Relaxed surfaces of NdSP (Pnma)

Miller indices refer to the conventional cell with roughly a = 5.5 Å, b = 5.5 Å, c = 16.9 Å. A slab's termination, or an adsorbate's site, needn't be the most stable one. Unless it was free, the lattice is the bulk crystal's, which may come from another functional.

A (001) slab (8 Nd, 8 P and 8 S atoms), relaxed in r2SCAN:
24
Lattice="5.5168 0 0 0 5.5854 0 0 0 30.6342" pbc="T T F"
S 1.379 0.07 7.725
S 4.138 2.85 7.776
Nd 4.138 0.064 8.466
Nd 1.379 2.868 8.7
P 3.005 4.508 10.965
P 5.27 4.508 10.965
P 0.245 1.096 11.07
P 2.514 1.096 11.07
Nd 4.138 2.709 13.379
Nd 1.379 5.503 13.564
S 1.379 2.733 14.156
S 4.138 5.508 14.274
S 4.138 2.715 16.36
S 1.379 5.526 16.478
Nd 1.379 2.71 17.071
Nd 4.138 5.501 17.255
P 0.245 3.889 19.564
P 2.514 3.889 19.564
P 3.005 1.715 19.669
P 5.27 1.715 19.669
Nd 1.379 0.075 21.934
Nd 4.138 2.856 22.169
S 4.138 0.057 22.859
S 1.379 2.863 22.909

A (101) slab (16 Nd, 16 P and 16 S atoms), relaxed in r2SCAN:
48
Lattice="5.5168 0 0 0 18.0847 0 0 0 24.8677" pbc="T T F"
S 1.379 12.543 7.889
S 4.138 3.511 7.973
Nd 4.138 13.143 8.112
Nd 1.379 4.152 8.242
S 4.138 10.411 8.665
S 1.379 1.439 8.838
P 3.01 6.921 8.761
P 5.265 6.921 8.761
P 3.02 16.064 8.751
P 5.255 16.064 8.751
Nd 1.379 9.751 8.895
Nd 4.138 0.778 9.018
Nd 1.379 13.956 10.501
Nd 4.138 4.962 10.671
P 0.25 7.693 10.781
P 2.509 7.693 10.781
S 4.138 13.24 10.81
P 0.246 16.655 10.829
P 2.513 16.655 10.829
S 1.379 4.266 10.949
S 1.379 11.134 11.341
S 4.138 2.133 11.462
Nd 4.138 10.346 11.576
Nd 1.379 1.369 11.731
Nd 4.138 14.991 13.137
Nd 1.379 6.014 13.292
S 1.379 14.226 13.406
S 4.138 5.226 13.526
S 4.138 12.094 13.919
P 3.004 17.789 14.038
P 5.271 17.789 14.038
S 1.379 3.12 14.058
P 3.008 8.666 14.087
P 5.267 8.666 14.087
Nd 1.379 11.398 14.197
Nd 4.138 2.404 14.366
Nd 1.379 15.581 15.85
Nd 4.138 6.609 15.972
S 4.138 14.921 16.03
P 0.262 0.296 16.116
P 2.496 0.296 16.116
P 0.251 9.438 16.107
P 2.507 9.438 16.107
S 1.379 5.949 16.203
Nd 4.138 12.208 16.625
Nd 1.379 3.217 16.755
S 1.379 12.849 16.895
S 4.138 3.817 16.978

A (011) slab (16 Nd, 16 P and 16 S atoms), relaxed in r2SCAN with the first 24 atoms held:
48
Lattice="5.5854 0 0 0 18.0637 0 0 0 24.5273" pbc="T T F"
Nd 2.697 4.356 10.331
Nd 0.096 13.388 10.331
S 5.497 5.207 10.604
S 2.881 14.239 10.604
P 4.497 1.714 10.67
P 3.881 10.746 10.67
P 1.088 1.655 11.174
S 2.704 7.194 11.241
P 1.704 10.687 11.174
S 0.088 16.226 11.241
Nd 5.489 8.046 11.514
Nd 2.889 17.078 11.514
Nd 5.493 3.688 13.013
Nd 2.885 12.72 13.013
S 2.724 4.254 13.195
S 0.069 13.285 13.195
P 1.088 0.965 13.327
P 1.704 9.997 13.327
P 4.497 0.72 13.771
P 3.881 9.752 13.771
S 5.516 6.463 13.903
S 2.862 15.495 13.903
Nd 2.701 7.029 14.085
Nd 0.092 16.061 14.085
P 0.742 2.554 7.752
S 2.671 5.928 7.824
P 2.05 11.586 7.752
S 0.122 14.96 7.824
Nd 5.449 5.459 7.901
Nd 2.929 14.491 7.901
S 5.469 8.193 8.581
S 2.909 17.225 8.581
P 4.452 2.619 8.658
P 3.926 11.65 8.658
Nd 2.656 8.731 8.835
Nd 0.137 17.763 8.835
Nd 2.673 2.704 15.555
Nd 0.12 11.736 15.555
P 4.725 0.023 15.905
S 5.502 3.518 15.878
P 3.653 9.055 15.905
S 2.876 12.55 15.878
P 1.259 0.002 16.212
P 1.533 9.034 16.212
S 2.726 5.499 16.632
Nd 5.528 6.243 16.578
S 0.067 14.531 16.632
Nd 2.85 15.275 16.578

A (021) slab (32 Nd, 32 P and 32 S atoms), relaxed in r2SCAN with the first 36 atoms held:
96
Lattice="5.5854 0 0 0 34.8408 0 0 0 26.3989" pbc="T T F"
Nd 5.489 6.377 11.218
Nd 2.701 23.617 11.189
P 4.497 34.832 11.338
P 1.088 17.508 11.354
P 1.088 0.009 11.845
P 4.497 17.333 11.83
Nd 2.885 11.224 11.995
Nd 0.096 28.463 11.966
S 0.069 11.811 12.089
S 2.881 29.346 12.108
S 0.088 31.407 12.438
S 2.862 14.102 12.456
Nd 0.092 14.688 12.55
Nd 2.889 32.29 12.579
P 1.704 8.579 12.715
P 3.881 25.903 12.7
P 3.881 8.404 13.192
P 1.704 25.921 13.207
Nd 2.697 19.535 13.328
Nd 5.493 2.295 13.357
S 2.724 2.882 13.451
S 5.497 20.418 13.469
S 5.516 5.173 13.818
S 2.704 22.478 13.8
Nd 2.701 5.76 13.912
Nd 5.489 23.361 13.941
P 4.497 16.975 14.062
P 1.088 34.492 14.077
P 1.088 16.992 14.569
P 4.497 34.316 14.554
Nd 0.096 10.606 14.689
Nd 2.885 28.208 14.719
S 2.881 11.489 14.831
S 0.069 28.794 14.813
S 0.088 13.549 15.161
S 2.862 31.085 15.18
S 2.722 3.715 7.891
S 5.568 21.239 7.878
Nd 5.486 3.295 8.028
P 1.527 26.695 7.994
Nd 2.765 20.478 8.088
S 5.559 6.126 8.23
S 2.788 23.368 8.28
P 0.787 0.412 8.365
Nd 2.762 6.61 8.639
Nd 5.572 24.067 8.551
P 4.327 17.87 8.827
P 0.88 17.871 9.131
P 4.476 0.576 9.212
S 2.853 12.373 9.255
Nd 2.857 29.098 9.341
S 0.052 29.678 9.28
Nd 0.049 11.639 9.409
S 0.078 14.436 9.693
S 2.881 31.945 9.655
Nd 0.122 32.537 9.829
P 3.935 8.919 9.94
Nd 2.904 15.304 9.886
P 1.666 26.334 10.069
P 1.799 8.945 10.435
P 3.855 26.276 10.484
Nd 2.688 2.514 10.577
Nd 5.469 20.122 10.634
S 5.497 3.45 10.727
S 2.699 20.76 10.765
S 2.711 5.447 11.074
S 5.515 23.025 11.093
Nd 2.911 14.428 15.319
Nd 0.099 31.704 15.287
P 3.943 8.059 15.401
P 1.729 25.548 15.422
P 1.772 8.007 15.82
P 3.917 25.491 15.837
Nd 2.622 1.561 16.011
Nd 5.469 19.283 16.084
S 5.413 2.59 16.243
S 2.708 19.878 16.254
S 2.602 4.726 16.642
Nd 5.353 5.485 16.632
S 5.534 22.145 16.625
Nd 2.728 22.723 16.566
P 1.14 16.384 16.688
P 4.676 33.953 16.78
P 1.231 33.946 17.115
Nd 2.982 10.267 17.389
Nd 0.01 27.758 17.359
S 0.168 10.857 17.612
P 4.874 16.584 17.603
S 2.79 28.45 17.631
P 2.151 6.813 17.74
Nd 2.803 31.343 17.849
Nd 0.166 13.668 17.874
P 4.06 25.126 17.91
S 2.951 13.227 18.009
S 0.004 30.58 18.038
P 3.917 7.553 18.512

A (123) slab (40 Nd, 40 P and 40 S atoms), relaxed in r2SCAN with the first 49 atoms held:
120
Lattice="12.4587 0 0 -2.5651 18.7327 0 0 0 28.1483" pbc="T T F"
P -0.866 16.028 11.753
Nd 9.43 13.608 11.983
S 6.839 0.936 12.142
Nd 10.541 4.275 12.061
S 5.681 10.278 12.086
S 3.177 12.899 12.302
S 4.335 3.557 12.358
Nd -0.525 9.56 12.383
Nd 0.586 0.227 12.46
P 3.37 7.083 12.729
P 8.316 16.539 12.69
P 9.819 7.26 13.139
P 2.308 16.716 13.1
S 10.547 1.537 13.239
S 9.423 10.872 13.167
Nd 0.693 13.93 13.193
Nd 1.811 4.596 13.268
Nd 3.197 10.219 13.447
Nd 4.315 0.884 13.522
S 8.043 3.942 13.548
S 6.919 13.278 13.476
P 7.647 7.554 13.575
P 0.135 16.831 13.614
P 1.638 7.731 13.985
P 6.585 17.008 14.024
Nd 5.533 5.255 14.332
Nd 4.422 14.587 14.254
S 1.831 1.916 14.413
S 0.673 11.258 14.356
S 11.786 4.536 14.629
S -1.831 13.878 14.573
Nd 8.037 1.207 14.731
Nd 6.926 10.539 14.653
P 10.82 8.063 15
P 3.308 17.519 14.961
P 4.812 8.239 15.41
S 4.415 11.852 15.438
P 9.758 17.695 15.371
S 5.539 2.516 15.51
Nd 9.262 5.575 15.539
Nd 8.144 14.909 15.464
Nd 10.648 11.198 15.718
S 1.911 14.257 15.747
Nd 11.766 1.864 15.793
S 3.035 4.922 15.819
P 2.639 8.534 15.846
P 7.586 17.811 15.885
P 9.089 8.711 16.256
P 1.577 17.988 16.295
S 0.664 10.883 7.672
S 1.755 1.459 7.779
P 0.311 5.467 7.945
P 0.183 14.733 8.702
Nd 11.892 2.524 8.843
Nd 10.801 11.913 8.78
P -1.937 14.843 8.849
Nd 0.599 8.406 8.877
S 4.495 11.127 8.924
S 5.63 1.876 9.04
Nd -0.918 17.635 9.025
Nd 2.122 12.406 9.624
P 4.109 15.262 9.551
P -0.707 5.583 9.719
S 10.679 9.217 9.748
Nd 3.202 2.78 9.758
S 9.2 18.629 9.847
S 9.382 2.557 10.006
S 8.248 11.899 9.96
P 8.18 6.231 10.303
Nd 4.43 8.731 10.295
Nd 3.03 17.896 10.352
P 0.968 15.705 10.508
P 2.471 6.329 10.802
Nd 5.735 12.943 10.799
P 7.333 15.767 10.848
Nd 6.922 3.569 10.926
S 1.937 9.825 10.885
S 3.059 0.361 10.985
S 0.63 2.946 11.242
Nd 8.294 9.162 11.202
S -0.476 12.275 11.19
P 0.34 6.662 11.331
Nd 6.801 18.643 11.305
P 5.14 15.887 11.36
P 6.612 6.729 11.695
Nd 0.434 6.307 16.506
Nd -0.66 15.533 16.479
S 9.224 2.95 16.645
S 8.052 12.227 16.641
S 5.646 14.882 16.847
S 6.773 5.507 16.905
Nd 1.829 11.595 17.031
Nd 3.022 2.362 17.074
P 5.857 8.926 17.302
P -0.15 9.171 17.435
P -2.074 18.429 17.387
P 4.943 18.608 17.486
Nd 3.206 15.814 17.64
Nd 4.293 6.413 17.743
S 0.584 3.614 17.818
S -0.609 12.902 17.781
S 10.593 6.018 18.038
P 10.26 9.5 18.036
S 9.472 15.208 18.005
Nd 6.75 2.908 18.185
Nd 5.51 12.328 18.163
P 2.752 18.676 18.161
P 11.148 0.611 18.529
P 4.178 9.498 18.58
Nd 8.193 7.168 18.734
Nd 7.114 16.316 18.728
S 3.061 13.35 18.906
Nd 10.47 3.428 19.023
S 4.288 3.932 18.988
Nd 9.297 12.579 19.001
P 8.981 0.37 19.186
P 7.359 9.876 19.843
S 8.127 4.574 20.004
S 7.02 13.85 20.008
P 5.353 10.162 20.294

A (123) slab (40 Nd, 40 P and 40 S atoms), relaxed in r2SCAN with the first 49 atoms held:
120
Lattice="12.4587 0 0 -2.5651 18.7327 0 0 0 28.1483" pbc="T T F"
P -0.866 16.028 11.753
Nd 9.43 13.608 11.983
S 6.839 0.936 12.142
Nd 10.541 4.275 12.061
S 5.681 10.278 12.086
S 3.177 12.899 12.302
S 4.335 3.557 12.358
Nd -0.525 9.56 12.383
Nd 0.586 0.227 12.46
P 3.37 7.083 12.729
P 8.316 16.539 12.69
P 9.819 7.26 13.139
P 2.308 16.716 13.1
S 10.547 1.537 13.239
S 9.423 10.872 13.167
Nd 0.693 13.93 13.193
Nd 1.811 4.596 13.268
Nd 3.197 10.219 13.447
Nd 4.315 0.884 13.522
S 8.043 3.942 13.548
S 6.919 13.278 13.476
P 7.647 7.554 13.575
P 0.135 16.831 13.614
P 1.638 7.731 13.985
P 6.585 17.008 14.024
Nd 5.533 5.255 14.332
Nd 4.422 14.587 14.254
S 1.831 1.916 14.413
S 0.673 11.258 14.356
S 11.786 4.536 14.629
S -1.831 13.878 14.573
Nd 8.037 1.207 14.731
Nd 6.926 10.539 14.653
P 10.82 8.063 15
P 3.308 17.519 14.961
P 4.812 8.239 15.41
S 4.415 11.852 15.438
P 9.758 17.695 15.371
S 5.539 2.516 15.51
Nd 9.262 5.575 15.539
Nd 8.144 14.909 15.464
Nd 10.648 11.198 15.718
S 1.911 14.257 15.747
Nd 11.766 1.864 15.793
S 3.035 4.922 15.819
P 2.639 8.534 15.846
P 7.586 17.811 15.885
P 9.089 8.711 16.256
P 1.577 17.988 16.295
S 0.658 10.885 7.678
S 1.756 1.443 7.785
P 0.366 5.446 7.967
P 0.14 14.744 8.695
Nd 11.901 2.525 8.843
Nd 10.798 11.939 8.784
Nd 0.595 8.406 8.879
S 4.481 11.134 8.924
P -1.987 14.836 8.939
S 5.63 1.868 9.04
Nd -0.915 17.604 9.039
Nd 2.094 12.419 9.628
P 4.116 15.261 9.552
P -0.702 5.59 9.713
Nd 3.197 2.772 9.752
S 10.679 9.225 9.753
S 9.203 18.634 9.856
S 9.384 2.559 10.006
S 8.239 11.885 9.968
P 8.184 6.222 10.319
Nd 4.423 8.74 10.29
Nd 3.021 17.895 10.352
P 0.97 15.673 10.526
P 2.472 6.332 10.802
Nd 5.729 12.934 10.793
P 7.334 15.768 10.848
Nd 6.921 3.563 10.924
S 1.934 9.831 10.887
S 3.06 0.358 10.99
S 0.631 2.943 11.249
Nd 8.295 9.165 11.199
S -0.479 12.27 11.201
P 0.343 6.66 11.333
P 5.147 15.9 11.349
Nd 6.803 18.648 11.3
P 6.612 6.731 11.699
Nd 0.434 6.307 16.503
Nd -0.653 15.516 16.476
S 9.228 2.948 16.649
S 8.053 12.228 16.64
S 6.774 5.507 16.908
S 5.649 14.883 16.85
Nd 1.83 11.595 17.028
Nd 3.027 2.365 17.07
P 5.86 8.927 17.3
P -0.148 9.168 17.436
P -2.096 18.427 17.39
P 4.944 18.599 17.486
Nd 3.206 15.812 17.64
Nd 4.292 6.415 17.741
S 0.58 3.605 17.818
S -0.608 12.896 17.784
S 10.594 6.018 18.041
P 10.265 9.499 18.036
S 9.476 15.206 18.006
Nd 6.747 2.912 18.186
Nd 5.512 12.326 18.159
P 2.754 18.677 18.161
P 11.142 0.59 18.553
P 4.188 9.491 18.59
Nd 8.192 7.172 18.732
Nd 7.119 16.311 18.734
S 3.063 13.348 18.905
Nd 10.468 3.433 19.028
S 4.287 3.933 18.988
Nd 9.294 12.572 19.005
P 8.966 0.374 19.179
P 7.378 9.895 19.821
S 8.128 4.573 20.007
S 7.02 13.849 20.011
P 5.372 10.163 20.293

A (021) slab (32 Nd, 32 P and 32 S atoms), relaxed in r2SCAN with the first 36 atoms held:
96
Lattice="5.5854 0 0 0 34.8408 0 0 0 25.9381" pbc="T T F"
S 5.516 6.047 11.11
S 2.704 23.351 11.092
Nd 2.701 6.633 11.204
Nd 5.489 24.235 11.233
P 1.088 0.524 11.369
P 4.497 17.848 11.354
P 4.497 0.349 11.845
P 1.088 17.866 11.861
Nd 0.096 11.48 11.981
Nd 2.885 29.081 12.01
S 2.881 12.363 12.123
S 0.069 29.668 12.104
S 0.088 14.423 12.453
S 2.862 31.959 12.472
Nd 2.889 15.306 12.595
Nd 0.092 32.545 12.566
P 3.881 8.92 12.715
P 1.704 26.437 12.731
P 1.704 8.937 13.223
P 3.881 26.261 13.207
Nd 2.697 2.551 13.343
Nd 5.493 20.153 13.372
S 5.497 3.434 13.485
S 2.724 20.739 13.466
S 2.704 5.494 13.815
S 5.516 23.03 13.834
Nd 2.701 23.617 13.928
Nd 5.489 6.377 13.957
P 1.088 17.508 14.093
P 4.497 34.832 14.077
P 1.088 0.009 14.584
P 4.497 17.333 14.569
Nd 2.885 11.224 14.734
Nd 0.096 28.463 14.705
S 0.069 11.811 14.828
S 2.881 29.346 14.847
S 5.568 4.257 7.895
S 2.716 21.608 7.9
P 1.521 9.719 8.013
Nd 5.483 21.135 8.048
P 4.021 27.179 8.018
Nd 2.765 3.496 8.102
S 2.789 6.385 8.296
S 5.547 23.969 8.294
P 0.782 18.281 8.382
Nd 5.573 7.083 8.566
Nd 2.738 24.493 8.555
P 4.329 0.892 8.839
P 0.883 0.889 9.146
P 4.469 18.447 9.231
S 0.052 12.698 9.298
S 2.842 30.213 9.302
Nd 2.858 12.119 9.357
Nd 0.051 29.476 9.359
S 2.88 14.964 9.669
S 0.073 32.296 9.697
Nd 0.119 15.559 9.84
Nd 2.904 33.175 9.898
P 1.669 9.349 10.083
P 3.93 26.832 10.103
P 3.857 9.294 10.501
P 1.741 26.778 10.511
Nd 5.471 3.14 10.649
Nd 2.69 20.393 10.598
S 2.701 3.778 10.781
S 5.497 21.325 10.751
S 2.885 14.08 15.157
S 0.089 31.373 15.187
Nd 0.115 14.717 15.289
Nd 2.896 32.305 15.34
P 1.729 8.563 15.438
P 3.845 25.92 15.427
P 1.656 25.866 15.835
P 3.916 8.508 15.855
Nd 2.681 19.522 16.04
Nd 5.466 2.298 16.098
S 5.512 20.402 16.241
S 2.706 2.893 16.269
S 5.533 5.159 16.641
Nd 2.728 5.738 16.581
S 2.744 22.485 16.636
Nd 5.535 23.222 16.579
P 1.116 34.251 16.708
P 4.703 16.968 16.792
P 1.257 16.965 17.099
Nd 0.013 10.774 17.372
Nd 2.848 28.205 17.383
S 2.796 11.472 17.642
S 0.039 28.729 17.644
P 4.803 34.417 17.557
Nd 2.82 14.361 17.836
P 4.065 8.138 17.925
P 1.565 25.519 17.92
Nd 0.103 31.563 17.89
S 0.017 13.6 18.043
S 2.869 31.09 18.038

A (132) slab (48 Nd, 48 P and 48 S atoms), relaxed in r2SCAN with the first 60 atoms held:
144
Lattice="17.6409 0 0 7.0305 17.5518 0 0 0 26.3521" pbc="T T F"
S 16.413 10.719 11.246
S 7.61 10.832 11.217
P 9.655 16.228 11.183
S 12.766 1.952 11.288
S 3.927 2.067 11.271
P 17.89 16.362 11.353
S 13.76 13.167 11.64
P 15.667 16.308 11.576
S 18.916 4.286 11.712
S 10.113 4.399 11.683
S 22.599 13.051 11.658
P 23.902 16.442 11.745
P 12.307 7.722 12.02
P 20.543 7.664 12.228
Nd 4.965 10.129 12.248
Nd 13.782 10.309 12.213
Nd 1.268 1.365 12.307
Nd 10.092 1.545 12.27
Nd 19.953 14.101 12.333
Nd 7.439 5.157 12.427
Nd 16.256 5.337 12.392
P 18.319 7.801 12.412
Nd 11.129 13.921 12.371
P 8.914 7.744 12.62
S 19.946 11.18 12.929
P 21.99 16.576 12.895
S 7.461 2.299 13
S 16.263 2.415 12.983
S 11.107 11.066 12.958
P 12.585 16.71 13.065
P 10.361 16.655 13.288
S 13.61 4.634 13.423
S 4.808 4.747 13.394
S 17.294 13.398 13.369
S 8.455 13.514 13.352
P 18.597 16.79 13.457
P 7.002 8.069 13.732
P 15.237 8.012 13.94
Nd 8.476 10.657 13.925
Nd 13.603 1.713 14.019
Nd 4.787 1.892 13.981
Nd 17.301 10.477 13.96
Nd 14.648 14.448 14.045
Nd 19.775 5.504 14.139
Nd 10.951 5.684 14.104
P 13.014 8.149 14.124
Nd 5.824 14.269 14.083
P 3.609 8.092 14.332
S 14.641 11.528 14.64
P 16.685 16.923 14.607
S 2.156 2.647 14.712
S 10.958 2.763 14.695
S 5.802 11.414 14.67
P 7.28 17.057 14.776
P 22.697 17.003 14.999
S 8.305 4.981 15.135
S 17.144 5.095 15.106
S 11.988 13.746 15.081
S 20.79 13.862 15.064
P 13.292 17.137 15.169
P 20.2 15.679 7.86
S 6.649 12.421 8.13
S 15.417 12.411 8.127
P 11.426 16.116 8.075
S 11.815 3.389 8.203
S 3.039 3.642 8.152
P 11.531 6.571 8.603
P 5.337 7.064 8.756
P 13.343 7.443 8.845
Nd 2.991 1.02 8.938
Nd 6.563 9.713 8.888
Nd 15.288 9.835 8.912
Nd 11.728 0.763 9.013
Nd 21.795 13.175 9
Nd 12.945 13.572 9.028
Nd 9.306 4.329 9.12
Nd 18.213 4.486 9.104
P 19.442 7.178 9.128
P 21.298 16.528 9.342
S 9.19 1.588 9.526
S 18.052 1.571 9.489
S 21.695 10.4 9.501
S 12.79 10.577 9.493
P 14.948 15.932 9.576
P 23.321 15.898 9.699
S 15.485 4.081 9.842
S 6.663 3.849 9.932
S 10.269 12.711 9.87
S 19.131 12.839 9.88
P 11.658 16.121 10.185
P 17.63 7.35 10.31
Nd 4.028 5.001 10.441
P 8.263 7.38 10.491
Nd 19.163 9.888 10.526
Nd 7.692 13.607 10.52
Nd 16.449 13.593 10.518
Nd 15.517 1.356 10.593
Nd 12.835 4.748 10.572
Nd 6.643 0.912 10.662
P 6.042 7.449 10.737
Nd 10.313 9.906 10.658
P 14.196 7.421 10.922
P 19.36 8.393 15.43
P 9.873 8.365 15.615
Nd 5.603 5.907 15.695
Nd 9.273 14.902 15.69
Nd 8.224 2.207 15.832
Nd 17.107 2.22 15.834
Nd 14.394 5.925 15.826
Nd 20.721 11.065 15.78
Nd 18.039 14.457 15.759
P 7.652 8.433 15.861
Nd 11.888 10.813 15.911
P 15.927 8.464 16.042
P 11.288 17.244 16.167
S 9.252 11.965 16.42
S 14.426 2.974 16.472
S 5.647 3.102 16.482
S 18.072 11.733 16.51
P 17.266 17.468 16.653
S 6.726 14.226 16.826
P 7.998 17.433 16.776
S 3.126 5.237 16.859
S 11.861 5.414 16.851
S 15.504 14.243 16.863
P 19.289 16.838 17.01
P 14.114 8.636 17.224
Nd 15.343 11.327 17.248
Nd 6.61 11.485 17.232
Nd 2.97 2.241 17.324
Nd 21.829 15.051 17.339
Nd 11.762 2.638 17.352
Nd 18.269 5.979 17.44
Nd 12.925 14.794 17.414
Nd 9.353 6.101 17.464
P 20.214 8.37 17.508
P 10.578 8.75 17.596
P 4.385 9.243 17.749
S 21.742 12.425 18.149
S 9.267 3.392 18.222
S 18.139 3.402 18.225
S 12.876 12.171 18.2
P 11.52 17.249 18.278
P 13.357 0.135 18.492

A (112) slab (24 Nd, 24 P and 24 S atoms), relaxed in r2SCAN with the first 26 atoms held:
72
Lattice="7.8506 0 0 -0.097 18.9072 0 0 0 27.2608" pbc="T T F"
S 6.785 17.253 11.478
S 0.872 4.914 12.212
S 4.783 5.026 12.248
S 0.921 14.327 12.3
P 4.778 10.795 12.359
S 4.86 14.428 12.361
P 4.476 1.283 12.722
P 1.291 10.704 12.794
P 0.989 1.014 13.076
Nd 0.855 7.572 13.407
Nd 4.778 7.74 13.481
Nd 0.938 16.972 13.525
Nd 4.866 17.137 13.603
Nd 6.765 3.4 13.657
Nd 2.842 3.565 13.736
Nd 6.853 12.797 13.78
Nd 2.924 12.965 13.854
P 2.888 0.615 14.185
P 7.251 0.347 14.539
P 2.489 9.833 14.467
S 6.77 6.109 14.9
P 6.853 9.742 14.901
S 2.858 6.21 14.961
S 6.847 15.511 15.013
S 2.908 15.623 15.049
S 4.845 3.284 15.783
S 0.92 6.603 8.632
S 4.768 6.618 8.643
S 4.807 16.176 8.709
S 0.91 16.196 8.819
P 6.996 10.965 9.075
P 5.14 12.146 9.053
P 0.4 2.622 9.171
P 4.765 2.555 9.492
Nd 4.819 9.076 9.829
Nd 0.917 8.909 9.935
Nd 2.842 5.089 10.05
Nd 6.751 5.135 10.01
Nd 6.756 14.849 10.106
Nd 4.86 18.642 10.055
Nd 2.879 14.921 10.203
Nd 0.873 18.889 10.192
P 6.707 2.212 10.649
P 6.173 11.826 10.931
P 3.202 1.979 11
P 2.868 11.292 11.272
S 2.878 7.696 11.417
S 6.747 7.83 11.393
S 2.897 17.311 11.513
S 0.883 3.225 15.748
S 0.902 12.841 15.844
S 4.884 12.707 15.868
P 0.911 9.245 15.989
P 5.457 8.711 16.329
P 0.578 18.558 16.26
P 4.924 18.325 16.611
Nd 2.907 1.648 17.069
Nd 0.9 5.615 17.058
Nd 6.771 1.895 17.206
Nd 4.874 5.688 17.155
Nd 0.938 15.448 17.211
Nd 2.863 11.628 17.326
Nd 4.879 15.402 17.251
Nd 6.811 11.461 17.431
P 6.866 17.982 17.769
P 3.38 17.915 18.09
P 6.49 8.391 18.207
P 4.635 9.572 18.186
S 2.87 4.341 18.442
S 6.824 4.361 18.552
S 2.86 13.934 18.629
S 6.863 13.919 18.618
